Relaxed point defects in AgIn3P2Te2 (P-4m2)

Each is one defect in a periodic cell, named by the atoms that it adds and removes. Nearby atoms may have rearranged, and its site needn't be the most stable one. Unless it was free, the lattice is the bulk crystal's, which may come from another functional.

One P vacancy (Ag6In18P11Te12, charge +1), relaxed in r2SCAN+rVV10:
47
Lattice="-8.6017 4.3009 0 -8.6017 -8.6017 0 4.3009 0 12.6294" pbc="T T T"
Ag -8.969 -4.374 0.009
Ag -4.457 -4.203 0.048
Ag -8.56 -0.1 0.024
Ag -4.062 0.106 0.091
Te -10.789 0.092 1.638
Te -15.294 -4.321 1.685
Te -6.677 -4.292 1.674
Te -6.35 -0.028 1.657
Te -10.992 -4.308 1.84
Te -2.107 0.265 2.054
In -5.731 -6.459 3.033
In -10.592 -2.056 3.41
In -6.288 2.124 3.446
In -6.38 -2.146 3.478
In -2.104 -2.106 3.472
In -10.311 -6.16 3.918
P -8.513 2.054 4.825
P -8.531 -2.181 4.878
P -4.249 -2.164 4.887
P -12.715 -2.144 4.927
P -4.168 2.155 4.883
In -8.776 -4.509 6.043
In -12.921 -4.348 6.32
In -4.337 -4.287 6.326
In -8.616 -0.061 6.331
In -4.312 0.006 6.28
In -0.02 -0.393 6.529
P -6.596 -4.38 7.559
P -10.764 -4.301 7.715
P -2.172 -4.296 7.739
P -6.455 -0.032 7.714
P -2.188 0 7.766
P 2.146 -0.003 7.755
In -6.486 -6.409 9.125
In -10.738 -2.155 9.149
In -6.518 -2.238 9.054
In -2.171 -2.177 9.219
In -6.444 2.089 9.177
In -2.136 2.189 9.178
Te -4.33 -6.478 10.873
Te -8.587 -6.394 10.942
Te -4.391 -2.226 10.882
Te -8.592 -2.058 10.912
Te -4.296 2.095 10.944
Te 0.015 -2.052 10.951
Ag -8.833 -4.203 12.608
Ag 3.926 -0.029 12.581

One interstitial H atom (Ag4HIn12P8Te8), relaxed in r2SCAN+rVV10 with the lattice free:
33
Lattice="8.6718 0 -0.0789 0 8.6481 0 12.894 -12.9721 12.4181" pbc="T T T"
Ag 0.311 0.001 0.127
Ag 0.311 4.28 0.127
Te 6.623 0.011 1.671
Te 6.623 4.27 1.671
Te 2.522 0.009 1.82
Te 2.522 4.272 1.82
In 9.351 2.141 2.221
In 6.404 -2.183 3.409
In 10.704 -2.183 3.36
In 6.279 2.141 3.502
H 11.819 2.141 4.079
P 12.916 -2.183 4.742
P 8.519 2.141 4.745
P 8.578 -2.183 4.803
P 12.94 2.141 4.939
In 8.592 -4.374 6.177
In 12.923 -4.262 6.227
In 12.923 -0.104 6.227
In 8.592 0.007 6.177
P 10.758 -4.342 7.606
P 15.113 -4.345 7.568
P 10.758 -0.025 7.606
P 15.113 -0.022 7.568
In 10.828 -6.507 9.009
In 15.087 -6.507 8.977
In 10.749 -2.183 9.014
In 15.088 -2.183 8.971
Te 17.314 -6.507 10.645
Te 17.27 -10.831 10.699
Te 12.94 -10.831 10.758
Te 12.975 -6.507 10.818
Ag 17.411 -8.639 12.324
Ag 17.411 -4.376 12.324

One interstitial Al atom (Ag8AlIn24P16Te16), relaxed in r2SCAN+rVV10 with the lattice free:
65
Lattice="-8.6074 -8.6462 0.0313 -8.5812 8.6203 0.0629 -25.714 -0.0621 -12.5828" pbc="T T T"
Ag -25.747 -0.023 -12.562
Ag -34.374 -4.371 -12.481
Ag -30.08 -0.227 -12.484
Ag -30.101 4.131 -12.511
Ag -34.483 4.28 -12.508
Ag -38.787 -0.424 -12.237
In -30.192 -6.206 -11.46
Te -32.231 -0.057 -10.779
Te -27.899 -0.002 -10.812
Te -32.266 4.279 -10.817
Te -27.934 4.277 -10.801
Te -27.923 -4.258 -10.678
Te -36.453 -0.105 -10.734
Te -23.76 0.036 -10.6
Te -32.388 -4.402 -10.517
In -27.935 -6.554 -8.981
In -23.638 -2.26 -9.011
In -32.199 2.124 -9.019
In -27.86 2.137 -9.012
In -27.893 6.391 -8.983
In -32.24 -2.126 -8.913
In -27.912 -2.052 -8.943
Al -23.71 2.143 -8.937
P -21.615 2.132 -7.715
P -25.761 -6.517 -7.611
P -25.756 -2.229 -7.568
P -21.469 -2.187 -7.635
P -30.034 2.124 -7.601
P -25.681 2.102 -7.6
P -30.07 -2.18 -7.549
P -25.772 6.452 -7.54
In -21.462 -4.35 -6.236
In -17.14 -4.349 -6.239
In -25.694 -0.067 -6.187
In -21.514 -0.004 -6.24
In -17.193 -0.013 -6.208
In -12.886 0.009 -6.249
In -21.487 4.262 -6.221
In -17.205 4.265 -6.195
P -10.679 -0.064 -4.912
P -19.302 -4.302 -4.832
P -15.012 -4.335 -4.797
P -19.355 0.031 -4.813
P -15.032 -0.017 -4.815
P -19.35 4.274 -4.765
P -15.009 4.308 -4.84
P -23.59 -0.04 -4.714
In -10.612 2.12 -3.599
In -15.041 2.166 -3.45
In -15 -6.485 -3.373
In -15.026 -2.171 -3.393
In -10.73 -2.172 -3.416
In -19.338 -2.122 -3.412
In -15.002 6.42 -3.372
In -19.324 2.138 -3.321
Te -12.775 1.783 -1.859
Te -8.596 2.184 -1.656
Te -12.873 -6.619 -1.577
Te -12.884 -2.273 -1.606
Te -8.568 -2.168 -1.642
Te -17.19 -2.136 -1.613
Te -17.126 2.176 -1.587
Te -12.831 6.332 -1.59
Ag -11.498 4.045 -0.811
Ag -8.647 0.015 0.034

One interstitial F atom (Ag8FIn24P16Te16), relaxed in r2SCAN+rVV10 with the lattice free:
65
Lattice="-8.5833 -8.5889 0.0002 -8.5833 8.5889 0.0004 25.7503 -0.0001 -12.6758" pbc="T T T"
Ag 17.131 4.29 -12.666
Ag 21.446 4.29 -12.668
Ag 8.602 0.008 -12.649
Ag 12.808 0.01 -12.649
Ag 17.185 -0.016 -12.649
Ag 21.392 -0.017 -12.649
Te 10.705 4.292 -11.121
Te 10.705 -4.297 -10.961
Te 6.414 -0.003 -10.978
Te 14.996 -0.003 -10.978
Te 15.003 -4.297 -10.937
Te 19.288 -0.066 -10.906
Te 10.705 0.06 -10.906
Te 14.989 4.292 -10.937
In 10.705 -6.464 -9.197
In 6.433 -2.131 -9.172
In 10.705 -2.131 -9.196
In 14.977 -2.131 -9.172
In 6.394 2.125 -9.172
In 15.016 2.125 -9.172
In 10.705 2.318 -9.127
In 10.705 6.265 -9.126
F 10.703 4.292 -7.873
P 8.575 -6.436 -7.761
P 8.575 -2.159 -7.761
P 12.835 -2.159 -7.761
P 4.306 -2.108 -7.765
P 8.521 2.102 -7.766
P 12.889 2.102 -7.766
P 4.252 2.153 -7.761
P 8.52 6.481 -7.766
In 4.148 -4.298 -6.404
In 8.679 4.291 -6.405
In 8.541 -4.298 -6.328
In -0.031 0.01 -6.337
In 4.273 0.009 -6.337
In 8.553 -0.016 -6.338
In 12.856 -0.016 -6.338
In 4.286 4.291 -6.328
P -2.122 -4.298 -4.955
P -2.217 4.291 -4.954
P -6.462 0.005 -4.907
P -2.17 -0.003 -4.906
P 2.121 -0.011 -4.907
P 6.413 -0.004 -4.907
P 2.122 4.291 -4.92
P 2.122 -4.298 -4.808
In -2.155 -6.425 -3.523
In -6.462 -2.152 -3.504
In -2.155 -2.17 -3.523
In 2.122 2.146 -3.504
In -2.184 2.164 -3.522
In -2.184 6.419 -3.522
In 2.122 -2.137 -3.445
In -6.462 2.131 -3.445
Te -4.302 -6.464 -1.742
Te -8.621 -2.131 -1.741
Te -4.302 -2.132 -1.742
Te -0.044 -2.139 -1.693
Te -8.627 2.131 -1.692
Te -4.296 2.13 -1.692
Te -0.038 2.124 -1.741
Te -4.296 6.451 -1.692
Ag -8.667 -4.298 -0.062
Ag -4.258 -4.298 -0.063

One interstitial Cu atom (Ag8CuIn24P16Te16), relaxed in r2SCAN+rVV10 with the lattice free:
65
Lattice="-8.6288 -8.6317 0.0175 -8.6289 8.6317 0.0174 -25.861 0 -12.5393" pbc="T T T"
Cu -34.429 -4.313 -12.463
Ag -38.736 -0.011 -12.478
Ag -34.436 -0.025 -12.476
Ag -30.107 0.017 -12.495
Ag -25.807 0.031 -12.493
Ag -30.248 4.319 -12.266
Te -32.397 -4.313 -10.923
Te -28.036 -4.313 -10.804
Te -36.588 0.015 -10.777
Te -32.266 0.014 -10.799
Te -27.959 -0.009 -10.795
Te -23.637 -0.008 -10.817
Te -32.458 4.319 -10.773
Te -27.856 4.319 -10.829
In -32.303 -2.18 -9.083
In -23.674 2.186 -9.101
In -27.982 -6.461 -9.029
In -27.982 -2.165 -9.029
In -23.671 -2.148 -9.034
In -27.971 2.142 -9.036
In -32.3 2.154 -9.017
In -27.971 6.495 -9.036
P -21.525 2.173 -7.659
P -25.824 -6.474 -7.623
P -30.154 -2.168 -7.642
P -25.824 -2.152 -7.623
P -21.504 -2.167 -7.648
P -30.133 2.173 -7.631
P -25.805 2.168 -7.647
P -25.805 6.47 -7.647
In -25.817 -4.313 -6.217
In -21.502 -4.313 -6.218
In -30.159 -0.001 -6.23
In -25.801 0.014 -6.232
In -21.53 0.007 -6.247
In -17.172 -0.008 -6.249
In -25.82 4.319 -6.229
In -21.497 4.319 -6.231
P -19.345 -0.029 -4.856
P -10.716 0.035 -4.873
P -19.339 -4.313 -4.818
P -15.03 -4.313 -4.839
P -23.665 -0.005 -4.789
P -15.037 0.011 -4.806
P -19.338 4.319 -4.804
P -15.033 4.319 -4.82
In -10.684 -2.094 -3.462
In -15.04 -6.456 -3.43
In -19.345 -2.162 -3.41
In -15.04 -2.17 -3.43
In -19.313 2.1 -3.444
In -15.029 2.178 -3.395
In -10.716 2.167 -3.427
In -15.029 6.459 -3.395
Te -8.556 2.116 -1.664
Te -12.864 -6.459 -1.65
Te -12.864 -2.167 -1.65
Te -8.553 -2.238 -1.567
Te -17.184 -2.11 -1.646
Te -12.863 2.142 -1.647
Te -12.863 6.496 -1.647
Te -17.182 2.244 -1.55
Ag -10.791 -4.313 -1.32
Ag -4.317 -4.313 0.006
Ag -8.719 4.319 -0.042

One interstitial Co atom (Ag8CoIn24P16Te16, net moment 2.8 μB), relaxed in r2SCAN+rVV10 with the lattice free:
65
Lattice="-8.6004 -8.6107 -0.0255 -8.6004 8.6108 -0.0255 25.7638 -0.0001 -12.5464" pbc="T T T"
Ag 12.774 -4.339 -12.522
Ag 21.374 0.024 -12.497
Te 10.599 -4.304 -10.869
Te 6.352 0 -10.868
Te 14.953 -4.316 -10.843
Te 14.946 0.022 -10.792
Te 19.2 -0.011 -10.843
In 12.649 2.148 -10.845
Te 14.946 4.273 -10.792
Te 10.467 0.061 -10.707
Te 10.467 4.234 -10.707
In 10.821 -6.463 -9.121
In 10.741 -2.172 -9.08
In 15.043 -2.187 -9.053
In 6.443 -2.129 -9.078
In 6.568 2.148 -9.085
In 10.741 6.467 -9.08
Co 10.776 2.148 -9.003
In 15.192 2.148 -8.868
P 8.778 2.148 -7.799
P 12.794 2.148 -7.83
P 4.281 -2.155 -7.691
P 8.589 -2.156 -7.661
P 12.882 -2.161 -7.666
P 4.354 2.148 -7.726
P 8.589 6.451 -7.661
P 8.747 -6.463 -7.587
In 4.263 -4.365 -6.351
In 4.286 0.007 -6.292
In 12.863 0.05 -6.325
In 8.607 0.06 -6.323
In 8.607 4.236 -6.323
In 4.286 4.288 -6.292
In 0.002 -0.034 -6.244
In 0.002 4.33 -6.244
P -2.155 -4.32 -4.916
P 2.138 -4.322 -4.891
P -6.462 0.007 -4.916
P -2.196 0.008 -4.91
P 6.445 0.005 -4.89
P -2.196 4.287 -4.91
P 2.157 -0.019 -4.843
P 2.157 4.314 -4.843
In -2.158 -6.463 -3.499
In -2.159 -2.164 -3.516
In 2.156 -2.191 -3.462
In -6.445 -2.125 -3.488
In -6.45 2.148 -3.498
In -2.185 2.148 -3.477
In 2.125 2.148 -3.457
In -2.159 6.459 -3.516
Te -8.624 -2.144 -1.751
Te -4.319 -6.463 -1.7
Te -0.023 -2.171 -1.726
Te -4.297 -2.103 -1.714
Te -8.623 2.148 -1.745
Te -4.326 2.148 -1.7
Te -0.034 2.148 -1.706
Te -4.297 6.398 -1.714
Ag -8.694 -4.29 -0.056
Ag -4.628 -4.2 -0.016
Ag -13.228 -0.115 -0.041
Ag -8.723 0.004 -0.034
Ag -0.094 -0.026 -0.031
Ag -8.723 4.291 -0.034

One interstitial B atom (Ag8BIn24P16Te16, net moment 1 μB), relaxed in r2SCAN+rVV10 with the lattice free:
65
Lattice="-8.553 -8.5771 0.067 -8.553 8.5771 -0.067 0 -25.6333 -12.5092" pbc="T T T"
Ag -17.091 -25.589 -12.491
Ag -12.776 -21.348 -12.477
Ag -4.299 -21.348 -12.477
Ag -8.537 -27.17 -11.491
Te -10.536 -21.345 -10.907
Te -6.539 -21.345 -10.907
Te -10.729 -17.075 -10.91
Te -6.346 -17.075 -10.91
Te -14.987 -21.336 -10.85
Te -2.088 -21.336 -10.85
Te -10.795 -25.743 -10.749
Te -6.28 -25.743 -10.749
In -10.65 -23.481 -9.104
In -6.425 -23.481 -9.104
In -10.667 -19.218 -9.118
In -6.408 -19.218 -9.118
In -10.66 -14.929 -9.146
In -6.415 -14.929 -9.146
In -14.875 -19.256 -8.982
In -2.199 -19.256 -8.982
P -8.537 -19.209 -7.676
P -12.828 -14.912 -7.748
P -8.537 -14.934 -7.701
P -4.247 -14.912 -7.748
P -8.537 -10.623 -7.728
P -8.537 -23.506 -7.643
P -12.739 -19.217 -7.602
P -4.336 -19.217 -7.602
In -12.857 -12.801 -6.284
In -8.537 -12.759 -6.309
In -4.218 -12.801 -6.284
In -8.537 -8.475 -6.312
In -8.537 -21.35 -6.234
In -8.537 -17.075 -6.245
In -12.79 -17.016 -6.249
In -4.285 -17.016 -6.249
P -10.697 -12.759 -4.922
P -6.378 -12.759 -4.922
P -10.686 -8.454 -4.89
P -6.389 -8.454 -4.89
P -14.962 -8.424 -4.871
P -2.113 -8.424 -4.871
P -10.652 -4.21 -4.906
P -6.423 -4.21 -4.906
In -10.718 -2.019 -3.559
In -6.357 -2.019 -3.559
In -10.713 -10.627 -3.52
In -6.362 -10.627 -3.52
In -10.709 -6.324 -3.437
In -6.366 -6.324 -3.437
In -15.163 -6.242 -3.449
In -1.912 -6.242 -3.449
B -8.538 2.485 -2.336
Te -12.825 -2.177 -1.752
Te -4.25 -2.177 -1.752
Te -8.537 -1.875 -1.821
Te -8.537 -10.639 -1.742
Te -8.537 -6.385 -1.665
Te -12.911 -6.346 -1.743
Te -4.164 -6.346 -1.743
Ag -8.538 4.157 -0.636
Te -8.538 1.49 -0.514
Ag -8.537 -4.088 -0.159
Ag -12.807 0.053 -0.17
Ag -4.268 0.053 -0.17

One interstitial O atom (Ag8In24OP16Te16), relaxed in r2SCAN+rVV10 with the lattice free:
65
Lattice="-8.6749 -8.6127 -0.0335 -8.6399 8.5776 -0.0263 25.9287 0.0474 -12.5532" pbc="T T T"
Ag 21.489 -4.262 -12.566
Ag 8.736 -0.046 -12.593
Ag 17.437 0.123 -12.493
Ag 17.155 4.32 -12.549
Te 10.571 4.456 -11.09
Te 10.932 -0.045 -10.958
Te 10.679 -4.277 -10.896
Te 14.985 -4.272 -10.878
Te 6.54 0.011 -10.909
Te 15.211 0.049 -10.867
Te 15.001 4.306 -10.862
Te 19.589 0.03 -10.818
In 10.26 2.203 -9.531
In 10.789 -6.417 -9.119
In 6.473 -2.147 -9.143
In 10.81 -2.14 -9.11
In 15.141 -2.117 -9.117
In 6.331 2.154 -9.136
In 15.217 2.181 -9.059
In 10.848 6.408 -9.108
O 11.878 2.691 -8.327
P 8.676 -6.42 -7.683
P 4.33 -2.163 -7.709
P 8.638 -2.138 -7.729
P 12.977 -2.125 -7.703
P 4.25 2.166 -7.686
P 8.476 2.164 -7.741
P 8.669 6.471 -7.73
P 13.163 2.273 -7.522
In -4.331 -0.012 -6.336
In 0.006 -0.006 -6.312
In 4.298 -0.003 -6.303
In 8.631 0.013 -6.318
In 0.045 4.314 -6.296
In 4.353 4.323 -6.284
In 8.697 4.32 -6.328
In 4.462 -4.213 -6.146
P -6.523 -0.001 -4.96
P -2.142 -4.284 -4.936
P 2.178 -4.29 -4.922
P -2.164 0.009 -4.918
P 2.149 -0.003 -4.879
P 6.471 0.042 -4.902
P 2.192 4.319 -4.875
P -2.038 4.353 -4.785
In -2.161 -6.424 -3.511
In 2.139 -2.16 -3.472
In -6.51 -2.134 -3.508
In -2.166 -2.143 -3.505
In -6.493 2.143 -3.527
In -2.139 2.14 -3.463
In 2.167 2.158 -3.471
In -2.122 6.531 -3.437
Te -4.329 -6.431 -1.765
Te -4.335 -2.16 -1.759
Te -4.336 2.135 -1.752
Te -8.649 2.15 -1.76
Te -0.025 -2.174 -1.724
Te -8.649 -2.036 -1.727
Te 0.014 2.109 -1.696
Te -4.329 6.427 -1.74
Ag -8.934 -4.266 -0.191
Ag -12.788 -0.008 -0.109
Ag -4.204 -0.019 -0.036
Ag -4.431 4.274 -0.02

One interstitial Zn atom (Ag8In24P16Te16Zn), relaxed in r2SCAN+rVV10 with the lattice free:
65
Lattice="-8.6075 -8.6075 0.001 -8.6075 8.6075 0.001 25.8242 0 -12.7312" pbc="T T T"
Te 15.026 -4.305 -11.025
Te 6.418 0.014 -11.024
Te 10.747 0.025 -11.014
Te 15.076 0.014 -11.025
Te 10.747 4.292 -11.014
Te 15.076 4.303 -11.025
Te 10.748 -4.229 -10.901
Te 19.355 -0.062 -10.902
In 6.443 -2.145 -9.252
In 15.05 -2.145 -9.253
In 10.746 -6.449 -9.172
In 6.444 2.159 -9.234
In 10.746 2.159 -9.223
In 15.048 2.159 -9.236
In 10.747 -2.04 -9.145
In 10.747 6.357 -9.145
P 8.582 -6.449 -7.787
P 4.317 -2.18 -7.791
P 8.57 -2.111 -7.792
P 12.924 -2.111 -7.792
P 4.303 2.159 -7.787
P 8.589 2.159 -7.798
P 12.904 2.159 -7.799
P 8.57 6.428 -7.792
In 4.317 -4.311 -6.356
In 8.609 -4.272 -6.388
In -4.291 0.02 -6.355
In 0.001 -0.018 -6.387
In 4.278 -0.018 -6.388
In 8.571 0.02 -6.357
In 4.278 4.335 -6.387
In 8.571 4.297 -6.357
P -2.198 -4.272 -4.952
P 2.14 -4.285 -4.957
P -6.468 -0.006 -4.956
P -2.129 -0.019 -4.952
P 6.409 -0.019 -4.953
P -2.129 4.336 -4.952
P 2.14 0.001 -4.946
P 2.14 4.316 -4.946
In -2.269 -6.449 -3.599
In -6.468 2.159 -3.571
In -2.058 2.159 -3.599
In -6.467 -2.147 -3.508
In -2.163 -2.145 -3.491
In 2.14 -2.143 -3.509
In 2.139 2.159 -3.522
In -2.163 6.463 -3.491
Te -8.688 2.159 -1.842
Te -4.247 2.159 -1.843
Te -4.334 -6.449 -1.73
Te -0.004 -2.171 -1.72
Te -8.611 -2.12 -1.719
Te -4.323 -2.12 -1.719
Te 0.006 2.159 -1.73
Te -4.323 6.437 -1.719
Ag -8.634 -4.285 -0.006
Ag -4.306 -4.285 -0.007
Ag -12.913 -0.005 -0.006
Ag -0.026 -0.006 -0.007
Ag -8.562 0.066 -0.006
Ag -4.377 0.066 -0.007
Zn -6.466 2.159 -0.007
Ag -8.562 4.251 -0.006
Ag -4.377 4.251 -0.007

One interstitial N atom (Ag8In24NP16Te16, net moment 1 μB), relaxed in r2SCAN+rVV10 with the lattice free:
65
Lattice="-8.576 -8.5696 0.0415 -8.7504 8.7456 -0.0029 0.2892 -25.9399 -12.4672" pbc="T T T"
Ag -8.33 -34.381 -12.4
Ag -8.404 -25.729 -12.42
Ag -8.378 -21.341 -12.374
Ag -12.694 -21.638 -12.304
Te -1.983 -21.635 -10.92
Te -6.231 -25.872 -10.751
Te -10.593 -25.823 -10.764
Te -10.673 -17.217 -10.77
Te -6.333 -17.241 -10.753
Te -14.936 -21.49 -10.735
Te -10.524 -21.474 -10.655
Te -6.199 -21.513 -10.726
In -1.957 -19.487 -9.142
In -10.707 -14.995 -9.102
In -10.581 -23.683 -8.971
In -6.269 -23.697 -9.007
In -14.929 -19.307 -9.012
In -6.349 -15.081 -9.002
In -6.283 -19.356 -8.936
In -10.556 -19.301 -8.907
P -4.05 -19.463 -7.653
P -8.566 -14.978 -7.68
P -8.559 -10.697 -7.712
P -8.414 -23.686 -7.58
P -12.777 -19.321 -7.589
P -4.173 -15.098 -7.604
P -12.834 -15.004 -7.64
P -8.405 -19.259 -7.447
In -8.576 -12.824 -6.275
In -8.519 -8.563 -6.264
In -12.658 -8.547 -6.275
In -12.844 -17.148 -6.207
In -12.837 -12.861 -6.215
In -4.194 -12.916 -6.223
In -8.605 -4.203 -6.204
In -8.671 -17.003 -6.118
P -6.406 -12.805 -4.89
N -7.076 -16.551 -4.764
P -10.693 -12.866 -4.787
P -14.669 -8.948 -4.798
P -10.597 -8.552 -4.791
P -6.398 -8.617 -4.837
P -6.425 -4.417 -4.842
P -10.785 -4.199 -4.816
P -2.201 -8.592 -4.75
In -15.408 -6.148 -3.486
In -10.674 -10.711 -3.377
In -6.363 -10.728 -3.403
In -6.494 -6.518 -3.397
In -10.81 -6.374 -3.427
In -2.198 -6.424 -3.359
In -10.8 -2.044 -3.402
In -6.371 -2.394 -3.315
Te -13.133 -6.609 -1.885
Te -8.663 -6.306 -1.651
Te -8.59 -1.937 -1.701
Te -8.503 -10.628 -1.631
Te -4.359 -6.539 -1.608
Te -4.194 -2.299 -1.583
Te -12.963 -2.187 -1.644
Te -8.809 2.409 -1.585
Ag -4.463 4.051 -0.157
Ag -8.608 -4.079 0.005
Ag -4.385 -0.056 -0.008
Ag -13.059 -0.02 0.02
